Relaxed structures from a DFT study of As on Ga's site at the extrinsic stacking fault on (0001) in GaN (P63mc)

They can include metastable forms and reference structures, such as a clean host or a free molecule. Learned potentials proposed many of the starting structures, and made any amorphous part.

A guest at one site (AsGa131N132), relaxed in r2SCAN:
264
Lattice="9.551 -5.5143 0 0 11.0286 0 0 0 28.5262" pbc="T T T"
N 9.55 -5.514 1.94
N 4.775 -2.757 1.939
N 7.958 -2.757 1.939
N 3.183 0.001 1.94
N 6.366 0 1.939
N 1.591 2.758 1.94
N 4.774 2.758 1.939
N 7.958 2.758 1.939
N -0.001 5.515 1.939
N 3.183 5.515 1.939
N 6.366 5.515 1.939
N 1.591 8.272 1.939
Ga 6.366 -3.676 2.574
Ga 9.55 -3.675 2.576
Ga 1.591 -0.919 2.576
Ga 4.775 -0.919 2.576
Ga 7.958 -0.918 2.574
Ga 3.183 1.839 2.576
Ga 6.367 1.839 2.574
Ga 9.55 1.839 2.575
Ga 1.591 4.597 2.576
Ga 4.775 4.596 2.575
Ga 7.958 4.595 2.576
Ga 3.183 7.353 2.574
N 6.366 -3.676 4.525
N 9.549 -3.675 4.527
N 4.777 -0.92 4.527
N 7.958 -0.918 4.525
N 3.184 1.839 4.527
N 6.367 1.838 4.525
N 9.55 1.839 4.525
N 1.591 4.598 4.527
N 4.775 4.596 4.525
N 7.956 4.595 4.527
N 3.183 7.353 4.525
N 1.591 10.109 4.527
Ga 7.955 -2.755 5.161
Ga 3.184 0 5.159
Ga 6.368 0.002 5.162
Ga 9.548 0.002 5.162
Ga 1.591 2.76 5.159
Ga 4.778 2.76 5.161
Ga 7.958 2.755 5.162
Ga 3.185 5.516 5.162
Ga 6.365 5.516 5.162
Ga 9.549 5.514 5.159
Ga 1.591 8.268 5.161
Ga 4.775 8.27 5.162
N 7.952 -2.753 7.112
N 3.187 -0.002 7.11
N 6.371 0.003 7.113
N 9.546 0.003 7.113
N 1.591 2.762 7.11
N 4.781 2.761 7.112
N 7.958 2.753 7.113
N 3.187 5.517 7.113
N 6.362 5.517 7.113
N 9.546 5.513 7.11
N 1.591 8.265 7.112
N 4.775 8.267 7.113
Ga 9.545 -3.673 7.734
Ga 4.784 -0.924 7.741
Ga 3.188 1.842 7.734
Ga 1.591 4.607 7.741
Ga 7.949 4.59 7.741
Ga 1.591 10.104 7.734
Ga 7.959 -0.917 7.758
Ga 6.367 1.838 7.758
Ga 9.549 1.838 7.758
Ga 4.774 4.597 7.758
Ga 3.184 7.353 7.758
Ga 6.366 7.352 7.758
N 9.545 -3.672 9.684
N 4.791 -0.928 9.688
N 7.961 -0.918 9.712
N 3.188 1.842 9.684
N 6.366 1.837 9.712
N 9.549 1.84 9.712
N 1.591 4.615 9.689
N 4.772 4.596 9.712
N 7.942 4.587 9.689
N 3.184 7.355 9.712
N 6.367 7.351 9.712
N 1.591 10.104 9.684
Ga 7.958 -2.757 10.347
Ga 3.194 -0.006 10.277
Ga 1.591 2.77 10.277
Ga 4.775 2.758 10.347
Ga 9.539 5.509 10.277
Ga 1.591 8.272 10.347
Ga 4.776 -2.757 10.352
Ga 6.367 -0.001 10.352
Ga 7.957 2.758 10.352
Ga 0 5.516 10.352
Ga 3.182 5.516 10.352
Ga 6.366 5.514 10.352
N 3.204 -0.012 12.22
N 1.591 2.781 12.22
N 9.53 5.503 12.22
N 4.773 -2.755 12.309
N 7.958 -2.756 12.303
N 6.364 0.001 12.309
N 4.775 2.758 12.303
N 7.96 2.76 12.309
N 0 5.513 12.309
N 3.182 5.512 12.309
N 6.369 5.515 12.309
N 1.591 8.272 12.303
Ga 7.951 -4.585 12.959
Ga 6.364 -1.836 12.959
Ga 9.538 -1.836 12.959
As 1.592 0.92 12.962
Ga 4.782 0.929 12.959
Ga 7.958 0.92 12.959
Ga 3.195 3.678 12.959
Ga 6.369 3.678 12.959
Ga 1.591 6.431 12.959
Ga 4.775 6.434 12.959
Ga 0.004 9.18 12.959
Ga 3.178 9.18 12.959
N 7.967 -4.59 14.911
N 3.174 -1.832 14.911
N 6.363 -1.835 14.91
N 4.766 0.925 14.911
N 7.958 0.92 14.911
N -0.001 3.667 14.911
N 3.183 3.667 14.911
N 6.37 3.679 14.91
N 1.591 6.43 14.91
N 4.775 6.434 14.911
N 0.008 9.196 14.911
N 1.591 0.92 15.369
Ga 6.367 -3.674 15.56
Ga 9.54 -3.67 15.643
Ga 4.768 -0.914 15.56
Ga 7.957 -0.92 15.56
Ga 3.192 1.844 15.644
Ga 6.365 1.841 15.56
Ga 1.591 4.588 15.56
Ga 4.776 4.594 15.56
Ga 7.965 4.6 15.56
Ga 0.001 7.353 15.56
Ga 3.181 7.353 15.56
Ga 1.591 10.099 15.643
N 6.359 -3.669 17.512
N 4.768 -0.915 17.512
N 7.949 -0.915 17.512
N 6.374 1.845 17.512
N 1.591 4.589 17.512
N 4.784 4.599 17.512
N 7.964 4.6 17.512
N 0.001 7.343 17.512
N 3.181 7.343 17.512
N 9.509 -3.652 17.597
N 3.224 1.862 17.597
N 1.591 10.063 17.597
Ga 7.932 -2.741 18.193
Ga 0.005 0.004 18.176
Ga 3.176 0.004 18.176
Ga 6.36 0.008 18.157
Ga 9.547 -0.008 18.157
Ga 1.591 2.75 18.176
Ga 4.801 2.773 18.193
Ga 7.968 2.759 18.157
Ga 3.186 5.506 18.157
Ga 6.372 5.522 18.157
Ga 1.591 8.242 18.193
Ga 4.765 8.273 18.157
N 7.944 -2.748 20.138
N 3.184 0 20.128
N 6.364 0.004 20.11
N 9.548 -0.003 20.11
N 1.591 2.76 20.128
N 4.789 2.766 20.138
N 7.962 2.758 20.11
N 3.185 5.511 20.11
N 6.368 5.519 20.11
N 9.548 5.514 20.128
N 1.591 8.255 20.138
N 4.77 8.272 20.11
Ga 9.545 -3.673 20.754
Ga 4.775 -0.919 20.754
Ga 7.954 -0.913 20.76
Ga 3.187 1.841 20.754
Ga 6.374 1.839 20.76
Ga 9.547 1.832 20.759
Ga 1.591 4.596 20.754
Ga 4.779 4.602 20.76
Ga 7.958 4.596 20.754
Ga 3.186 7.346 20.76
Ga 6.359 7.354 20.76
Ga 1.591 10.105 20.754
N 9.549 -3.675 22.707
N 4.777 -0.92 22.706
N 7.958 -0.915 22.709
N 3.184 1.84 22.707
N 6.369 1.838 22.709
N 9.548 1.837 22.709
N 1.591 4.598 22.706
N 4.775 4.599 22.709
N 7.956 4.595 22.706
N 3.185 7.351 22.709
N 6.364 7.352 22.709
N 1.591 10.108 22.707
Ga 9.55 -5.514 23.339
Ga 4.774 -2.756 23.346
Ga 7.957 -2.756 23.341
Ga 3.183 0.001 23.339
Ga 6.366 0.001 23.346
Ga 1.591 2.758 23.339
Ga 4.775 2.758 23.341
Ga 7.959 2.758 23.346
Ga -0.001 5.515 23.346
Ga 3.183 5.515 23.346
Ga 6.367 5.515 23.346
Ga 1.591 8.271 23.341
N 9.55 -5.514 25.291
N 4.774 -2.756 25.295
N 7.958 -2.756 25.292
N 3.183 0 25.291
N 6.366 0.001 25.295
N 1.591 2.758 25.291
N 4.775 2.758 25.292
N 7.959 2.758 25.295
N -0.001 5.514 25.295
N 3.183 5.514 25.295
N 6.367 5.515 25.295
N 1.591 8.271 25.292
Ga 6.367 -3.675 25.929
Ga 1.591 -0.918 25.927
Ga 4.774 -0.918 25.93
Ga 7.958 -0.919 25.929
Ga -0.001 1.839 25.927
Ga 3.183 1.839 25.927
Ga 6.366 1.839 25.929
Ga 1.591 4.595 25.93
Ga 4.775 4.595 25.929
Ga 7.959 4.596 25.93
Ga 0 7.353 25.929
Ga 3.182 7.353 25.93
N 6.367 -3.675 27.88
N 1.591 -0.918 27.879
N 4.774 -0.918 27.88
N 7.958 -0.919 27.88
N -0.001 1.839 27.879
N 3.183 1.839 27.879
N 6.366 1.839 27.88
N 1.591 4.595 27.88
N 4.775 4.596 27.88
N 7.959 4.596 27.88
N -0.001 7.353 27.88
N 3.183 7.353 27.88
Ga 4.775 -2.756 28.515
Ga 7.959 -2.757 28.515
Ga -0.001 0.001 28.515
Ga 3.182 0.001 28.515
Ga 6.366 0.001 28.515
Ga 1.591 2.757 28.515
Ga 4.774 2.758 28.515
Ga 7.958 2.758 28.515
Ga -0.001 5.515 28.515
Ga 3.183 5.515 28.515
Ga 6.367 5.515 28.515
Ga 1.591 8.272 28.515

A guest at one site (AsGa131N132), relaxed in r2SCAN:
264
Lattice="9.551 -5.5143 0 0 11.0286 0 0 0 28.5262" pbc="T T T"
N 4.775 -2.756 1.946
N 7.959 -2.758 1.946
N 0 0.001 1.944
N 3.183 0.001 1.944
N 6.366 0.001 1.944
N 1.592 2.757 1.944
N 4.774 2.757 1.944
N 7.958 2.757 1.946
N 0 5.514 1.946
N 3.183 5.514 1.944
N 6.366 5.514 1.946
N 1.591 8.273 1.946
Ga 6.367 -3.676 2.578
Ga 1.592 -0.918 2.578
Ga 4.775 -0.918 2.578
Ga 7.959 -0.919 2.577
Ga 0 1.838 2.578
Ga 3.183 1.838 2.578
Ga 6.366 1.838 2.578
Ga 1.592 4.595 2.578
Ga 4.774 4.595 2.578
Ga 7.959 4.596 2.577
Ga -0.001 7.353 2.578
Ga 3.183 7.352 2.577
N 6.367 -3.676 4.531
N 1.591 -0.919 4.532
N 4.775 -0.919 4.532
N 7.959 -0.919 4.531
N -0.001 1.838 4.532
N 3.183 1.838 4.532
N 6.367 1.838 4.532
N 1.591 4.596 4.532
N 4.775 4.596 4.532
N 7.959 4.595 4.531
N 0 7.353 4.531
N 3.183 7.353 4.531
Ga 9.55 -5.514 5.165
Ga 4.775 -2.758 5.164
Ga 7.958 -2.757 5.164
Ga 3.183 0 5.164
Ga 6.368 0 5.165
Ga 1.591 2.758 5.164
Ga 4.776 2.758 5.164
Ga 7.959 2.757 5.164
Ga -0.001 5.515 5.164
Ga 3.183 5.515 5.165
Ga 6.367 5.515 5.164
Ga 1.591 8.271 5.164
N 4.776 -2.758 7.118
N 7.957 -2.757 7.118
N 3.183 -0.002 7.118
N 6.369 -0.001 7.118
N 9.55 0.002 7.118
N 1.59 2.758 7.118
N 4.777 2.758 7.118
N 7.96 2.757 7.118
N 3.183 5.517 7.118
N 6.368 5.516 7.118
N 9.549 5.513 7.118
N 1.59 8.27 7.118
Ga 9.548 -3.677 7.749
Ga 4.777 -0.921 7.749
Ga 3.183 1.838 7.746
Ga 6.37 1.837 7.749
Ga 1.591 4.599 7.749
Ga 4.776 4.599 7.749
Ga 1.589 10.108 7.749
Ga 6.367 -3.676 7.756
Ga 7.961 -0.92 7.753
Ga 7.956 4.594 7.753
Ga 0 7.353 7.756
Ga 3.183 7.355 7.753
N 6.367 -3.676 9.711
N 9.546 -3.679 9.703
N 4.78 -0.921 9.703
N 7.965 -0.922 9.707
N 3.183 1.838 9.699
N 6.372 1.836 9.703
N 1.591 4.601 9.703
N 4.775 4.601 9.703
N 7.953 4.592 9.707
N 0 7.353 9.711
N 3.183 7.359 9.707
N 1.587 10.107 9.703
Ga 4.776 -2.757 10.346
Ga 7.958 -2.758 10.346
Ga 3.183 -0.006 10.318
Ga 6.374 -0.004 10.333
Ga 1.586 2.76 10.318
Ga 4.78 2.76 10.318
Ga 7.959 2.756 10.346
Ga 0 5.516 10.346
Ga 3.183 5.523 10.333
Ga 6.366 5.516 10.346
Ga 9.544 5.511 10.333
Ga 1.59 8.272 10.346
N 4.776 -2.758 12.304
N 7.958 -2.757 12.304
N 3.183 -0.008 12.272
N 6.374 -0.004 12.289
N 1.584 2.762 12.272
N 4.783 2.762 12.272
N 7.96 2.757 12.304
N -0.001 5.516 12.304
N 3.183 5.523 12.289
N 6.367 5.516 12.304
N 9.543 5.51 12.289
N 1.591 8.271 12.304
Ga 7.96 -4.594 12.945
Ga 6.366 -1.837 12.945
Ga 9.548 -1.837 12.94
Ga 1.59 0.919 12.871
Ga 4.776 0.919 12.871
Ga 7.958 0.92 12.945
Ga 3.183 3.677 12.871
Ga 6.369 3.678 12.94
Ga 1.591 6.432 12.945
Ga 4.775 6.432 12.945
Ga 0.001 9.191 12.945
Ga 3.183 9.188 12.94
N 1.629 0.941 14.824
N 4.737 0.941 14.824
N 3.183 3.633 14.824
N 7.973 -4.592 14.901
N 6.357 -1.828 14.901
N 9.549 -1.837 14.896
N 7.945 0.922 14.901
N 6.369 3.678 14.896
N 1.595 6.42 14.901
N 4.771 6.42 14.901
N 0.009 9.201 14.901
N 3.183 9.189 14.896
Ga 6.367 -3.676 15.553
Ga 1.604 -0.925 15.559
Ga 4.762 -0.925 15.559
Ga 7.953 -0.916 15.559
As 3.183 1.838 15.575
Ga 0 1.853 15.559
Ga 6.366 1.853 15.559
Ga 1.579 4.587 15.559
Ga 4.787 4.587 15.559
Ga 7.964 4.599 15.559
Ga 3.183 7.346 15.559
Ga -0.001 7.353 15.553
N 6.367 -3.676 17.496
N 1.598 -0.911 17.5
N 4.768 -0.911 17.5
N 7.956 -0.917 17.505
N 0.01 1.84 17.5
N 6.356 1.84 17.5
N 1.595 4.585 17.5
N 4.771 4.585 17.5
N 7.961 4.597 17.505
N 3.183 7.35 17.505
N -0.001 7.353 17.496
Ga 4.776 -2.756 18.159
Ga 7.958 -2.758 18.159
Ga 0.006 0.004 18.168
Ga 6.36 0.004 18.168
Ga 7.959 2.756 18.159
Ga 0.001 5.516 18.159
Ga 3.183 5.507 18.168
Ga 6.366 5.515 18.159
Ga 1.59 8.272 18.159
Ga 3.183 -0.033 18.256
N 3.183 1.838 18.29
Ga 1.562 2.774 18.256
Ga 4.804 2.774 18.256
N 7.943 -2.755 20.103
N 0.002 0.002 20.114
N 6.364 0.002 20.114
N 9.541 0.013 20.103
N 7.974 2.759 20.103
N 3.183 5.511 20.114
N 6.376 5.527 20.103
N 1.585 8.257 20.103
N 4.781 8.257 20.103
N 3.183 -0.113 20.202
N 1.493 2.814 20.202
N 4.873 2.814 20.202
Ga 3.183 1.838 20.548
Ga 6.367 -3.676 20.756
Ga 9.521 -3.676 20.791
Ga 4.79 -0.945 20.791
Ga 7.959 -0.919 20.752
Ga 6.397 1.838 20.791
Ga 1.576 4.621 20.791
Ga 4.79 4.621 20.791
Ga 7.958 4.595 20.752
Ga -0.001 7.353 20.756
Ga 3.183 7.354 20.752
Ga 1.576 10.084 20.791
N 3.183 1.838 22.634
N 6.367 -3.676 22.707
N 9.535 -3.685 22.731
N 4.791 -0.928 22.731
N 7.964 -0.922 22.703
N 6.382 1.829 22.731
N 1.592 4.613 22.731
N 4.775 4.613 22.731
N 7.954 4.593 22.703
N -0.001 7.353 22.707
N 3.183 7.358 22.703
N 1.576 10.101 22.731
Ga 3.183 0.021 23.309
Ga 1.609 2.747 23.309
Ga 4.757 2.747 23.309
Ga 7.955 -2.755 23.355
Ga 6.375 -0.005 23.359
Ga 9.547 0.002 23.355
Ga 7.962 2.759 23.355
Ga 3.183 5.524 23.359
Ga 6.37 5.517 23.355
Ga 9.542 5.51 23.359
Ga 1.591 8.268 23.355
Ga 4.775 8.268 23.355
N 7.955 -2.754 25.304
N 3.183 0.002 25.279
N 6.37 -0.001 25.307
N 9.547 0.002 25.304
N 1.593 2.756 25.279
N 4.773 2.756 25.279
N 7.962 2.76 25.304
N 3.183 5.518 25.307
N 6.371 5.516 25.304
N 9.548 5.513 25.307
N 1.592 8.268 25.304
N 4.774 8.268 25.304
Ga 6.367 -3.676 25.94
Ga 1.596 -0.916 25.926
Ga 4.77 -0.916 25.926
Ga 7.958 -0.918 25.942
Ga 0.004 1.842 25.926
Ga 3.183 1.838 25.918
Ga 6.362 1.842 25.926
Ga 1.591 4.59 25.926
Ga 4.775 4.59 25.926
Ga 7.959 4.596 25.942
Ga -0.001 7.353 25.94
Ga 3.183 7.352 25.942
N 6.367 -3.676 27.89
N 1.593 -0.918 27.881
N 4.774 -0.918 27.881
N 7.959 -0.919 27.891
N 0.001 1.839 27.881
N 3.183 1.838 27.877
N 6.366 1.839 27.881
N 1.591 4.594 27.881
N 4.775 4.594 27.881
N 7.958 4.595 27.891
N -0.001 7.353 27.89
N 3.183 7.353 27.891
Ga 4.775 -2.755 28.52
Ga 7.961 -2.758 28.52
Ga 0.001 0.001 28.516
Ga 3.183 0.002 28.515
Ga 6.365 0.001 28.516
Ga 1.593 2.757 28.515
Ga 4.774 2.757 28.515
Ga 7.957 2.756 28.52
Ga 0.001 5.513 28.52
Ga 3.183 5.512 28.516
Ga 6.365 5.513 28.52
Ga 1.591 8.274 28.52

A guest at one site (AsGa131N132), relaxed in r2SCAN:
264
Lattice="9.551 -5.5143 0 0 11.0286 0 0 0 28.5262" pbc="T T T"
N 7.952 -2.763 1.942
N 3.171 -0.006 1.946
N 6.355 -0.011 1.94
N 9.539 -0.01 1.941
N 1.58 2.749 1.946
N 4.761 2.749 1.936
N 7.948 2.748 1.941
N 3.168 5.51 1.94
N 6.354 5.509 1.941
N 9.54 5.508 1.944
N 1.583 8.268 1.942
N 4.761 8.266 1.941
Ga 9.539 -3.685 2.589
Ga 4.762 -0.926 2.586
Ga 7.947 -0.927 2.586
Ga 3.172 1.831 2.588
Ga 6.351 1.828 2.575
Ga 9.544 1.829 2.577
Ga 1.579 4.587 2.586
Ga 4.758 4.586 2.575
Ga 7.947 4.588 2.58
Ga 3.171 7.346 2.586
Ga 6.356 7.351 2.577
Ga 1.579 10.104 2.589
N 9.536 -3.69 4.544
N 4.755 -0.927 4.537
N 7.944 -0.929 4.538
N 3.168 1.829 4.54
N 6.342 1.821 4.519
N 9.547 1.823 4.522
N 1.574 4.582 4.537
N 4.748 4.582 4.519
N 7.938 4.583 4.529
N 3.167 7.344 4.538
N 6.353 7.357 4.522
N 1.572 10.103 4.544
Ga 7.942 2.729 5.143
Ga 6.334 5.514 5.143
Ga 7.945 -2.768 5.18
Ga 3.167 -0.007 5.182
Ga 6.349 -0.01 5.178
Ga 9.536 -0.01 5.177
Ga 1.577 2.746 5.182
Ga 4.763 2.75 5.178
Ga 3.166 5.504 5.178
Ga 9.524 5.499 5.185
Ga 1.575 8.264 5.18
Ga 4.759 8.263 5.177
N 7.952 -2.775 7.141
N 3.162 -0.006 7.139
N 6.347 -0.02 7.126
N 9.534 -0.013 7.129
N 1.576 2.742 7.139
N 7.943 2.698 7.067
N 4.765 2.751 7.129
N 3.156 5.507 7.126
N 6.308 5.53 7.067
N 1.573 8.274 7.141
N 4.755 8.263 7.129
N 9.505 5.488 7.151
Ga 7.858 4.537 7.704
Ga 9.541 -3.7 7.766
Ga 4.759 -0.933 7.772
Ga 7.941 -0.931 7.768
Ga 3.179 1.835 7.775
Ga 6.356 1.825 7.781
Ga 9.526 1.831 7.759
Ga 1.572 4.588 7.772
Ga 4.759 4.592 7.781
Ga 3.165 7.343 7.768
Ga 6.349 7.335 7.759
Ga 1.566 10.113 7.766
N 7.462 4.308 9.491
N 4.761 -0.958 9.725
N 7.955 -0.953 9.724
N 6.312 1.728 9.728
N 3.189 1.841 9.728
N 9.529 1.844 9.718
N 1.551 4.603 9.725
N 4.652 4.602 9.728
N 6.361 7.33 9.718
N 3.152 7.366 9.724
N 1.618 -0.865 9.762
N 0.06 1.834 9.762
Ga 7.885 2.71 10.331
Ga 4.789 2.765 10.347
Ga 6.289 5.474 10.331
Ga 7.946 -2.779 10.368
Ga 6.351 -0.06 10.372
Ga 3.234 0.026 10.384
Ga 9.524 0.002 10.361
Ga 1.639 2.788 10.384
Ga 3.124 5.53 10.372
As 9.52 5.496 10.401
Ga 4.764 8.247 10.361
Ga 1.566 8.271 10.368
N 4.791 -2.754 12.318
N 7.979 -2.753 12.318
N 3.224 0.015 12.333
N 6.389 -0.005 12.328
N 1.625 2.785 12.333
N 4.799 2.771 12.315
N 7.978 2.773 12.304
N 0.011 5.526 12.318
N 3.19 5.536 12.328
N 6.391 5.523 12.304
N 1.605 8.287 12.318
N 0.099 0.057 12.377
Ga 7.97 -4.58 12.964
Ga 3.205 -1.829 12.961
Ga 6.382 -1.836 12.967
Ga 4.815 0.937 12.968
Ga 7.975 0.933 12.958
Ga 1.677 0.968 13.008
Ga 0.019 3.69 12.961
Ga 3.219 3.702 12.968
Ga 6.389 3.689 12.954
Ga 1.601 6.445 12.967
Ga 4.795 6.44 12.958
Ga 0.019 9.193 12.964
N 7.981 -4.587 14.912
N 3.201 -1.828 14.914
N 6.385 -1.832 14.918
N 1.628 0.94 14.947
N 4.799 0.932 14.922
N 7.977 0.931 14.914
N 0.017 3.687 14.914
N 3.207 3.691 14.922
N 6.387 3.688 14.912
N 1.606 6.446 14.918
N 4.795 6.443 14.914
N 0.018 9.205 14.912
Ga 6.385 -3.668 15.56
Ga 1.613 -0.907 15.561
Ga 4.793 -0.909 15.558
Ga 7.976 -0.908 15.556
Ga 0.021 1.851 15.561
Ga 3.217 1.858 15.578
Ga 6.389 1.852 15.561
Ga 1.61 4.606 15.558
Ga 4.798 4.607 15.561
Ga 7.976 4.605 15.559
Ga 0.016 7.364 15.56
Ga 3.202 7.361 15.556
N 6.383 -3.669 17.51
N 1.606 -0.912 17.512
N 4.789 -0.911 17.51
N 7.973 -0.91 17.509
N 0.014 1.847 17.512
N 3.203 1.85 17.524
N 6.383 1.848 17.513
N 1.606 4.603 17.51
N 4.792 4.604 17.513
N 7.974 4.604 17.51
N 0.014 7.362 17.51
N 3.198 7.36 17.509
Ga 4.789 -2.75 18.153
Ga 7.973 -2.748 18.155
Ga 0.014 0.008 18.155
Ga 3.198 0.008 18.157
Ga 6.381 0.009 18.154
Ga 1.606 2.766 18.157
Ga 4.794 2.768 18.162
Ga 7.974 2.766 18.156
Ga 0.013 5.523 18.153
Ga 3.198 5.522 18.154
Ga 6.382 5.523 18.156
Ga 1.606 8.279 18.155
N 4.785 -2.752 20.103
N 7.968 -2.751 20.104
N 0.009 0.006 20.104
N 3.193 0.005 20.106
N 6.377 0.006 20.104
N 1.601 2.763 20.106
N 4.787 2.764 20.109
N 7.969 2.763 20.105
N 0.009 5.52 20.103
N 3.193 5.52 20.104
N 6.377 5.52 20.105
N 1.602 8.277 20.104
Ga 6.376 -3.671 20.746
Ga 1.601 -0.914 20.746
Ga 4.785 -0.914 20.746
Ga 7.968 -0.914 20.745
Ga 0.009 1.843 20.746
Ga 3.193 1.844 20.746
Ga 6.377 1.843 20.747
Ga 1.601 4.601 20.746
Ga 4.785 4.602 20.747
Ga 7.969 4.601 20.747
Ga 0.009 7.357 20.746
Ga 3.193 7.357 20.745
N 6.372 -3.674 22.695
N 1.596 -0.917 22.695
N 4.78 -0.917 22.695
N 7.963 -0.917 22.695
N 0.004 1.84 22.695
N 3.188 1.841 22.695
N 6.372 1.84 22.697
N 1.596 4.598 22.695
N 4.78 4.598 22.697
N 7.963 4.598 22.696
N 0.004 7.355 22.695
N 3.188 7.355 22.695
Ga 4.779 -2.755 23.337
Ga 7.963 -2.755 23.337
Ga 0.004 0.002 23.337
Ga 3.187 0.002 23.336
Ga 6.371 0.002 23.337
Ga 1.595 2.759 23.336
Ga 4.779 2.759 23.337
Ga 7.963 2.759 23.337
Ga 0.004 5.517 23.337
Ga 3.187 5.517 23.337
Ga 6.371 5.517 23.337
Ga 1.595 8.274 23.337
N 7.958 -2.758 25.286
N 3.182 -0.001 25.285
N 6.366 -0.001 25.286
N 9.55 -0.001 25.286
N 1.59 2.756 25.285
N 4.774 2.756 25.287
N 7.958 2.756 25.287
N 3.182 5.514 25.286
N 6.366 5.514 25.287
N 9.55 5.514 25.286
N 1.59 8.271 25.286
N 4.774 8.271 25.286
Ga 9.55 -3.677 25.928
Ga 4.773 -0.92 25.927
Ga 7.958 -0.92 25.927
Ga 3.181 1.837 25.927
Ga 6.366 1.837 25.927
Ga 9.55 1.837 25.928
Ga 1.59 4.594 25.927
Ga 4.773 4.595 25.927
Ga 7.958 4.594 25.928
Ga 3.182 7.352 25.927
Ga 6.366 7.352 25.928
Ga 1.59 10.109 25.928
N 9.545 -3.68 27.877
N 4.767 -0.922 27.877
N 7.953 -0.923 27.876
N 3.175 1.833 27.877
N 6.361 1.833 27.877
N 9.546 1.834 27.878
N 1.585 4.59 27.877
N 4.768 4.592 27.877
N 7.953 4.592 27.878
N 3.177 7.349 27.876
N 6.361 7.35 27.878
N 1.585 10.107 27.877
Ga 7.954 -2.761 28.518
Ga 3.176 -0.004 28.521
Ga 6.36 -0.006 28.517
Ga 9.544 -0.005 28.518
Ga 1.585 2.752 28.521
Ga 4.767 2.752 28.515
Ga 7.952 2.753 28.518
Ga 3.175 5.511 28.517
Ga 6.36 5.511 28.518
Ga 9.545 5.511 28.52
Ga 1.586 8.269 28.518
Ga 4.767 8.268 28.518
